Relaxed crystal structures

LaMn2SnBi5 (P4/mmm), relaxed in r2SCAN+rVV10:
{"group": "P4/mmm", "cell": {"a": 5.647, "c": 7.928}, "sites": [["La", "1a", 0, 0, 0], ["Mn", "2h", 0.5, 0.5, 0.1551], ["Sn", "1b", 0, 0, 0.5], ["Bi", "1d", 0.5, 0.5, 0.5], ["Bi", "4i", 0, 0.5, 0.2386]]}

LaMn2SnBi5 (P4/nmm), relaxed in r2SCAN+rVV10:
{"group": "P4/nmm", "origin": 2, "cell": {"a": 4.519, "c": 25.27}, "sites": [["Bi", "2a", 0.75, 0.25, 0], ["La", "2c", 0.25, 0.25, 0.1027], ["Bi", "2c", 0.25, 0.25, 0.8545], ["Mn", "4f", 0.75, 0.25, 0.2205], ["Bi", "2c", 0.25, 0.25, 0.3001], ["Sn", "2c", 0.25, 0.25, 0.7014], ["Bi", "2c", 0.25, 0.25, 0.4479], ["Bi", "2c", 0.25, 0.25, 0.5731]]}

LaMn2SnBi5 (R3m), relaxed in r2SCAN+rVV10:
{"group": "R3m", "cell": {"a": 4.488, "c": 91.035}, "sites": [["Bi", "3a", 0, 0, 0], ["La", "3a", 0, 0, 0.6893], ["Bi", "3a", 0, 0, 0.3782], ["La", "3a", 0, 0, 0.0663], ["Bi", "3a", 0, 0, 0.7553], ["Mn", "3a", 0, 0, 0.4368], ["Sn", "3a", 0, 0, 0.1221], ["Mn", "3a", 0, 0, 0.7858], ["Mn", "3a", 0, 0, 0.4671], ["Sn", "3a", 0, 0, 0.8161], ["Mn", "3a", 0, 0, 0.4968], ["Bi", "3a", 0, 0, 0.1768], ["Bi", "3a", 0, 0, 0.8698], ["Bi", "3a", 0, 0, 0.5552], ["Bi", "3a", 0, 0, 0.2472], ["Bi", "3a", 0, 0, 0.9327], ["Bi", "3a", 0, 0, 0.6237], ["Bi", "3a", 0, 0, 0.3104]]}

Mn2Sn (P4/nmm), relaxed in r2SCAN+rVV10:
{"group": "P4/nmm", "origin": 2, "cell": {"a": 4.1, "c": 6.593}, "sites": [["Mn", "2a", 0.75, 0.25, 0], ["Mn", "2c", 0.25, 0.25, 0.2876], ["Sn", "2c", 0.25, 0.25, 0.7029]]}

LaMn2SnBi2 (P4/nmm), relaxed in r2SCAN+rVV10:
{"group": "P4/nmm", "origin": 2, "cell": {"a": 4.479, "c": 15.11}, "sites": [["Bi", "2a", 0.75, 0.25, 0], ["La", "2c", 0.25, 0.25, 0.1734], ["Bi", "2c", 0.25, 0.25, 0.7531], ["Mn", "4f", 0.75, 0.25, 0.373], ["Sn", "2c", 0.25, 0.25, 0.4923]]}

LaMn2SnBi5 (P3m1), relaxed in r2SCAN+rVV10:
{"group": "P3m1", "cell": {"a": 4.436, "c": 124.887}, "sites": [["Bi", "1a", 0, 0, 0], ["La", "1b", "1/3", "2/3", 0.0169], ["Bi", "1c", "2/3", "1/3", 0.0327], ["La", "1a", 0, 0, 0.049], ["Bi", "1b", "1/3", "2/3", 0.065], ["La", "1c", "2/3", "1/3", 0.0812], ["Bi", "1a", 0, 0, 0.0973], ["La", "1b", "1/3", "2/3", 0.1135], ["Bi", "1c", "2/3", "1/3", 0.1296], ["La", "1a", 0, 0, 0.1457], ["Bi", "1b", "1/3", "2/3", 0.1619], ["La", "1c", "2/3", "1/3", 0.1779], ["Bi", "1a", 0, 0, 0.1941], ["La", "1b", "1/3", "2/3", 0.2102], ["Bi", "1c", "2/3", "1/3", 0.2264], ["La", "1a", 0, 0, 0.2424], ["Bi", "1b", "1/3", "2/3", 0.2588], ["Mn", "1c", "2/3", "1/3", 0.2688], ["Bi", "1a", 0, 0, 0.2816], ["Mn", "1c", "2/3", "1/3", 0.2928], ["Bi", "1b", "1/3", "2/3", 0.3042], ["Mn", "1c", "2/3", "1/3", 0.3161], ["Bi", "1a", 0, 0, 0.3278], ["Mn", "1c", "2/3", "1/3", 0.3393], ["Bi", "1b", "1/3", "2/3", 0.3508], ["Mn", "1c", "2/3", "1/3", 0.3624], ["Bi", "1a", 0, 0, 0.374], ["Mn", "1c", "2/3", "1/3", 0.3855], ["Bi", "1b", "1/3", "2/3", 0.3971], ["Mn", "1c", "2/3", "1/3", 0.4087], ["Bi", "1a", 0, 0, 0.4203], ["Mn", "1c", "2/3", "1/3", 0.4319], ["Bi", "1b", "1/3", "2/3", 0.4434], ["Mn", "1c", "2/3", "1/3", 0.455], ["Bi", "1a", 0, 0, 0.4666], ["Mn", "1c", "2/3", "1/3", 0.4782], ["Bi", "1b", "1/3", "2/3", 0.4897], ["Mn", "1c", "2/3", "1/3", 0.5013], ["Bi", "1a", 0, 0, 0.5129], ["Mn", "1c", "2/3", "1/3", 0.5245], ["Bi", "1b", "1/3", "2/3", 0.536], ["Mn", "1c", "2/3", "1/3", 0.5476], ["Bi", "1a", 0, 0, 0.5593], ["Mn", "1c", "2/3", "1/3", 0.5708], ["Bi", "1b", "1/3", "2/3", 0.5827], ["Mn", "1c", "2/3", "1/3", 0.5942], ["Bi", "1a", 0, 0, 0.6057], ["Mn", "1c", "2/3", "1/3", 0.6179], ["Sn", "1b", "1/3", "2/3", 0.629], ["Bi", "1a", 0, 0, 0.642], ["Bi", "1c", "2/3", "1/3", 0.661], ["Bi", "1b", "1/3", "2/3", 0.6744], ["Bi", "1a", 0, 0, 0.6939], ["Bi", "1c", "2/3", "1/3", 0.7072], ["Bi", "1b", "1/3", "2/3", 0.7268], ["Bi", "1a", 0, 0, 0.7401], ["Bi", "1c", "2/3", "1/3", 0.7596], ["Bi", "1b", "1/3", "2/3", 0.773], ["Bi", "1a", 0, 0, 0.7922], ["Bi", "1c", "2/3", "1/3", 0.8061], ["Sn", "1a", 0, 0, 0.8248], ["Bi", "1b", "1/3", "2/3", 0.8378], ["Sn", "1c", "2/3", "1/3", 0.854], ["Bi", "1a", 0, 0, 0.868], ["Sn", "1b", "1/3", "2/3", 0.8828], ["Bi", "1c", "2/3", "1/3", 0.8977], ["Sn", "1a", 0, 0, 0.9118], ["Sn", "1b", "1/3", "2/3", 0.9264], ["Bi", "1c", "2/3", "1/3", 0.9396], ["Sn", "1a", 0, 0, 0.9567], ["Bi", "1b", "1/3", "2/3", 0.9693], ["Sn", "1c", "2/3", "1/3", 0.9865]]}

Mn3Sn (Pmmn), relaxed in r2SCAN+rVV10:
{"group": "Pmmn", "origin": 2, "cell": {"a": 5.691, "b": 4.655, "c": 4.813}, "sites": [["Sn", "2a", 0.25, 0.25, 0.6829], ["Mn", "2b", 0.25, 0.75, 0.3029], ["Mn", "4f", -0.001, 0.25, 0.1795]]}

LaMn2SnBi5 (P21/m), relaxed in r2SCAN+rVV10:
{"group": "P2_1/m", "cell": {"a": 4.689, "b": 4.565, "c": 96.31, "beta": 93.04}, "sites": [["Mn", "2e", 0.1858, 0.25, -0.0003], ["Sn", "2e", 0.6955, 0.25, 0.0153], ["Mn", "2e", 0.3044, 0.75, 0.0153], ["Mn", "2e", 0.2203, 0.25, 0.0311], ["Mn", "2e", 0.8465, 0.75, 0.0303], ["Sn", "2e", 0.3755, 0.75, 0.0461], ["Mn", "2e", 0.7639, 0.25, 0.0464], ["Mn", "2e", 0.2612, 0.25, 0.0615], ["Mn", "2e", 0.8872, 0.75, 0.0616], ["Sn", "2e", 0.7802, 0.25, 0.0771], ["Mn", "2e", 0.395, 0.75, 0.0774], ["Bi", "2e", 0.1075, 0.75, 0.1018], ["La", "2e", 0.6236, 0.25, 0.1106], ["Bi", "2e", 0.1437, 0.25, 0.1377], ["Bi", "2e", 0.6411, 0.75, 0.1378], ["La", "2e", 0.1647, 0.75, 0.1649], ["Bi", "2e", 0.6782, 0.25, 0.1718], ["Bi", "2e", 0.123, 0.25, 0.1965], ["La", "2e", 0.6356, 0.75, 0.2032], ["Bi", "2e", 0.1547, 0.75, 0.2303], ["Bi", "2e", 0.657, 0.25, 0.2303], ["La", "2e", 0.2004, 0.25, 0.2583], ["Bi", "2e", 0.7048, 0.75, 0.2641], ["Bi", "2e", 0.5433, 0.75, 0.294], ["Sn", "2e", 0.0933, 0.25, 0.2959], ["Bi", "2e", 0.2255, 0.25, 0.3264], ["Bi", "2e", 0.7961, 0.75, 0.33], ["Bi", "2e", 0.8218, 0.75, 0.3617], ["Bi", "2e", 0.3854, 0.25, 0.3639], ["Bi", "2e", 0.4276, 0.25, 0.3956], ["Bi", "2e", -0.0075, 0.75, 0.3984], ["Bi", "2e", 0.0257, 0.75, 0.4302], ["Bi", "2e", 0.5898, 0.25, 0.4326], ["Bi", "2e", 0.622, 0.25, 0.4644], ["Bi", "2e", 0.1861, 0.75, 0.467], ["Bi", "2e", 0.2179, 0.75, 0.4987]]}

LaMn2SnBi5 (P21/m), relaxed in r2SCAN+rVV10:
{"group": "P2_1/m", "cell": {"a": 4.665, "b": 4.57, "c": 48.843, "beta": 91.13}, "sites": [["La", "2e", 0.2723, 0.25, 0.2224], ["La", "2e", 0.2343, 0.25, 0.8851], ["Mn", "2e", 0.231, 0.25, 0.0308], ["Mn", "2e", 0.7007, 0.25, 0.0005], ["Mn", "2e", 0.6919, 0.25, 0.9393], ["Mn", "2e", 0.7306, 0.25, 0.0608], ["Sn", "2e", 0.1889, 0.25, 0.9695], ["Sn", "2e", 0.2487, 0.25, 0.0928], ["Bi", "2e", 0.0627, 0.25, 0.7029], ["Bi", "2e", 0.1757, 0.25, 0.5699], ["Bi", "2e", 0.1934, 0.25, 0.6326], ["Bi", "2e", 0.2219, 0.25, 0.7631], ["Bi", "2e", 0.2661, 0.25, 0.435], ["Bi", "2e", 0.2789, 0.25, 0.4975], ["Bi", "2e", 0.3649, 0.25, 0.3622], ["Bi", "2e", 0.3816, 0.25, 0.2997], ["Bi", "2e", 0.7723, 0.25, 0.1681], ["Bi", "2e", 0.7223, 0.25, 0.8322]]}
